Relaxed surfaces of Ge2VO6 (C2/c)

Miller indices refer to the conventional cell with roughly a = 10.1 Å, b = 8.9 Å, c = 5.6 Å, beta = 110.5°. A slab's termination, or an adsorbate's site, needn't be the most stable one. Unless it was free, the lattice is the bulk crystal's, which may come from another functional.

A (110) slab (8 Ge, 24 O and 4 V atoms, net moment 4 μB), relaxed in r2SCAN+U with the first 18 atoms held:
36
Lattice="5.516 0 0 1.7452 6.4136 0 0 0 26.8882" pbc="T T F"
O 1.746 0.67 9.704
Ge 5.773 1.55 9.736
O 3.586 3.394 9.833
O 4.504 0.403 9.987
Ge 3.015 0.485 10.863
O 5.78 2.722 11.07
V 4.137 3.638 11.55
O 4.688 5.366 11.696
O 3.022 1.883 11.958
O 2.494 4.168 12.437
O 0.828 0.685 12.699
V 1.379 2.414 12.845
O 5.252 3.329 13.325
Ge 2.501 5.566 13.532
O 6.528 5.648 14.408
O 1.93 2.657 14.562
Ge 5.259 4.501 14.659
O 3.77 5.381 14.691
O 5.817 3.634 5.924
O 4.757 0.295 6.253
V 4.981 2.082 6.592
Ge 6.104 5.084 6.926
O 3.43 2.808 7.015
O 4.609 5.298 7.824
O 1.842 4.861 8.127
O 5.83 2.241 8.15
Ge 3.392 4.106 8.229
Ge 2.125 1.945 16.165
O 5.204 3.81 16.245
O 3.674 1.188 16.268
O 0.908 0.753 16.569
O 2.088 3.243 17.379
Ge 4.93 0.968 17.468
V 6.055 3.97 17.802
O 6.277 5.755 18.14
O 5.217 2.417 18.47

A (110) slab (8 Ge, 24 O and 4 V atoms, net moment 4 μB), relaxed in r2SCAN+U with the first 11 atoms held:
36
Lattice="5.516 0 0 1.7452 6.4136 0 0 0 26.8882" pbc="T T F"
O 5.817 3.634 5.921
O 4.757 0.295 6.249
V 4.981 2.082 6.589
Ge 6.104 5.084 6.923
O 3.43 2.808 7.012
O 4.609 5.298 7.821
O 5.83 2.241 8.147
O 1.842 4.861 8.124
Ge 3.392 4.106 8.225
O 1.746 0.67 9.701
Ge 5.773 1.55 9.733
O 4.445 0.458 9.872
O 3.559 3.533 9.873
Ge 3.014 0.433 10.85
O 5.824 2.778 11.02
V 4.006 3.606 11.576
O 4.687 5.341 11.681
O 2.948 1.845 11.929
O 2.374 4.156 12.45
O 0.477 0.706 12.497
V 1.281 2.404 12.743
O 4.994 3.317 13.284
Ge 2.333 5.659 13.399
O 1.672 2.293 14.443
O 3.767 5.745 14.386
Ge 5.051 4.59 14.511
O 6.551 5.454 14.536
Ge 1.959 1.764 16.11
O 4.826 3.925 16.117
O 3.556 1.123 16.17
O 0.794 0.57 16.626
O 1.812 3.179 17.151
Ge 4.761 0.837 17.41
V 5.772 3.901 17.617
O 6.051 5.664 18.092
O 5.002 2.357 18.324

A (110) slab with H added as an adsorbate (8 Ge, 1 H, 24 O and 4 V atoms, net moment 5 μB), relaxed in r2SCAN+U with the first 11 atoms held:
37
Lattice="5.516 0 0 1.7452 6.4136 0 0 0 26.8882" pbc="T T F"
O 5.817 3.634 5.921
O 4.757 0.295 6.249
V 4.981 2.082 6.589
Ge 6.104 5.084 6.923
O 3.43 2.808 7.012
O 4.609 5.298 7.821
O 5.83 2.241 8.147
O 1.842 4.861 8.124
Ge 3.392 4.106 8.225
O 1.746 0.67 9.701
Ge 5.773 1.55 9.733
O 4.452 0.453 9.914
O 3.568 3.558 9.872
Ge 3.003 0.446 10.874
O 5.817 2.767 11.027
V 3.988 3.631 11.584
O 4.666 5.367 11.726
O 2.982 1.888 11.917
O 2.332 4.213 12.415
O 0.703 0.686 12.606
V 1.3 2.453 12.712
O 4.961 3.295 13.254
Ge 2.308 5.634 13.483
O 6.305 5.7 14.334
O 1.638 2.546 14.412
Ge 5.048 4.519 14.517
O 3.524 5.331 14.728
O 5.44 3.688 16.041
Ge 1.378 2.33 16.17
O 2.951 1.537 16.291
O 5.793 1.076 16.714
Ge 4.215 1.329 17.46
O 1.681 3.487 17.656
V 5.484 4.342 17.919
H 2.521 3.336 18.147
O 5.631 6.16 18.223
O 4.33 2.851 18.407

A (110) slab with H added as an adsorbate (8 Ge, 1 H, 24 O and 4 V atoms, net moment 5 μB), relaxed in r2SCAN+U with the first 11 atoms held:
37
Lattice="5.516 0 0 1.7452 6.4136 0 0 0 26.8882" pbc="T T F"
O 5.817 3.634 5.921
O 4.757 0.295 6.249
V 4.981 2.082 6.589
Ge 6.104 5.084 6.923
O 3.43 2.808 7.012
O 4.609 5.298 7.821
O 5.83 2.241 8.147
O 1.842 4.861 8.124
Ge 3.392 4.106 8.225
O 1.746 0.67 9.701
Ge 5.773 1.55 9.733
O 3.521 3.465 9.834
O 4.515 0.381 9.971
Ge 3.031 0.531 10.845
O 5.766 2.732 11.054
V 4.147 3.647 11.558
O 4.603 5.344 11.603
O 3.103 1.879 11.972
O 2.329 4.175 12.423
O 0.778 0.735 12.74
V 1.309 2.417 12.842
O 5.211 3.351 13.353
Ge 2.367 5.557 13.51
O 6.435 5.668 14.448
O 2.056 2.487 14.539
O 3.703 5.503 14.602
Ge 5.134 4.53 14.682
Ge 2.06 1.925 16.175
O 5.111 3.773 16.225
O 0.734 0.813 16.501
O 3.43 0.889 16.515
O 2.103 3.217 17.371
Ge 4.844 1.106 17.471
V 6.014 3.909 17.847
O 6.43 5.906 18.424
O 5.116 2.393 18.599
H 7.086 5.932 19.132

A (110) slab with H added as an adsorbate (8 Ge, 1 H, 24 O and 4 V atoms, net moment 5 μB), relaxed in r2SCAN+U with the first 11 atoms held:
37
Lattice="5.516 0 0 1.7452 6.4136 0 0 0 26.8882" pbc="T T F"
O 5.817 3.634 5.921
O 4.757 0.295 6.249
V 4.981 2.082 6.589
Ge 6.104 5.084 6.923
O 3.43 2.808 7.012
O 4.609 5.298 7.821
O 5.83 2.241 8.147
O 1.842 4.861 8.124
Ge 3.392 4.106 8.225
O 1.746 0.67 9.701
Ge 5.773 1.55 9.733
O 3.534 3.495 9.848
O 4.486 0.41 9.922
Ge 3.025 0.514 10.834
O 5.794 2.75 11.052
V 4.202 3.658 11.555
O 4.665 5.359 11.639
O 3.059 1.884 11.945
O 2.429 4.162 12.479
O 0.637 0.714 12.557
V 1.441 2.436 12.863
O 5.185 3.348 13.365
Ge 2.432 5.651 13.437
O 3.868 5.72 14.435
O 1.907 2.252 14.498
Ge 5.185 4.623 14.564
O 6.685 5.463 14.632
Ge 2.245 1.798 16.209
O 4.976 4.007 16.24
O 3.844 1.157 16.263
H 4.032 3.913 16.499
O 1.056 0.649 16.712
O 2.243 3.336 17.046
Ge 5.04 0.938 17.564
V 6.217 4.004 17.861
O 6.426 5.824 18.332
O 5.323 2.423 18.453

A (110) slab (8 Ge, 24 O and 4 V atoms, net moment 4 μB), relaxed in r2SCAN+U with the first 11 atoms held:
36
Lattice="5.516 0 0 1.7452 6.4136 0 0 0 26.8882" pbc="T T F"
O 5.817 3.634 5.921
O 4.757 0.295 6.249
V 4.981 2.082 6.589
Ge 6.104 5.084 6.923
O 3.43 2.808 7.012
O 4.609 5.298 7.821
O 5.83 2.241 8.147
O 1.842 4.861 8.124
Ge 3.392 4.106 8.225
O 1.746 0.67 9.701
Ge 5.773 1.55 9.733
O 3.539 3.483 9.845
O 4.489 0.408 9.93
Ge 3.024 0.522 10.833
O 5.804 2.749 11.052
V 4.207 3.665 11.558
O 4.658 5.357 11.62
O 3.052 1.881 11.957
O 2.432 4.154 12.484
O 0.651 0.713 12.561
V 1.425 2.432 12.855
O 5.19 3.356 13.34
Ge 2.448 5.644 13.442
O 3.894 5.722 14.421
O 1.834 2.276 14.534
Ge 5.196 4.595 14.591
O 6.675 5.5 14.605
Ge 2.115 1.743 16.201
O 4.972 3.933 16.2
O 3.711 1.102 16.258
O 0.954 0.548 16.718
O 1.962 3.166 17.229
Ge 4.918 0.818 17.496
V 5.921 3.889 17.696
O 6.206 5.648 18.183
O 5.155 2.343 18.403
